Relaxed structures from a DFT study of the etch step HF(g) → F (on 1 Si) + H (on 1 Co and 1 Si) (HF breaking its H-F bond) on bare CoSi2(111), ending in a Si-Co-Si trilayer

They can include metastable forms and reference structures, such as a clean host or a free molecule. Learned potentials proposed many of the starting structures, and made any amorphous part.

A slab (Co27FHSi54), relaxed in r2SCAN+rVV10 with the first 27 atoms held:
83
Lattice="11.2586 0 0 -5.6293 9.7502 0 0 0 22.5" pbc="T T F"
Si 0 0 6
Si 3.753 0 6
Si 7.506 0 6
Si -1.876 3.25 6
Si 1.876 3.25 6
Si 5.629 3.25 6
Si -3.753 6.5 6
Si 0 6.5 6
Si 3.753 6.5 6
Co 0 2.167 6.766
Co 3.753 2.167 6.766
Co 7.506 2.167 6.766
Co -1.876 5.417 6.766
Co 1.876 5.417 6.766
Co 5.629 5.417 6.766
Co -3.753 8.667 6.766
Co 0 8.667 6.766
Co 3.753 8.667 6.766
Si 1.876 1.083 7.532
Si 5.629 1.083 7.532
Si 9.382 1.083 7.532
Si 0 4.333 7.532
Si 3.753 4.333 7.532
Si 7.506 4.333 7.532
Si -1.876 7.583 7.532
Si 1.876 7.583 7.532
Si 5.629 7.583 7.532
Si 0.005 2.163 9.043
Si 3.758 2.163 9.043
Si 7.51 2.164 9.042
Si -1.873 5.415 9.043
Si 1.881 5.414 9.044
Si 5.635 5.414 9.042
Si -3.748 8.664 9.042
Si 0.003 8.665 9.043
Si 3.758 8.664 9.043
Co 1.881 1.08 9.842
Co 5.634 1.081 9.843
Co 9.387 1.081 9.844
Co 0.004 4.331 9.844
Co 3.759 4.33 9.843
Co 7.51 4.33 9.844
Co -1.873 7.581 9.841
Co 1.881 7.582 9.842
Co 5.634 7.58 9.842
Si -1.873 3.248 10.633
Si 1.882 3.246 10.628
Si 5.634 3.246 10.634
Si -3.748 6.498 10.634
Si 0.003 6.499 10.629
Si 3.758 6.497 10.629
Si -5.624 9.747 10.632
Si -1.872 9.747 10.639
Si 1.88 9.748 10.632
Si 1.889 1.076 12.137
Si 5.638 1.076 12.138
Si 9.391 1.078 12.139
Si 0.009 4.327 12.14
Si 3.763 4.327 12.137
Si 7.515 4.328 12.139
Si -1.868 7.58 12.136
Si 1.887 7.578 12.137
Si 5.639 7.577 12.137
Co -1.869 3.246 12.928
Co 1.886 3.244 12.923
Co 5.636 3.244 12.931
Co -3.745 6.496 12.93
Co 0.008 6.497 12.925
Co 3.761 6.495 12.924
Co -5.62 9.744 12.927
Co -1.869 9.745 12.943
Co 1.884 9.744 12.928
Si 0.006 2.162 13.584
Si 3.758 2.161 13.589
Si 7.51 2.162 13.587
Si -1.872 5.417 13.586
Si 1.882 5.413 13.582
Si 5.635 5.413 13.586
Si -3.746 8.664 13.589
Si 0.004 8.665 13.588
Si 3.758 8.664 13.585
H 3.749 0.014 15.512
F 3.726 0.047 16.447
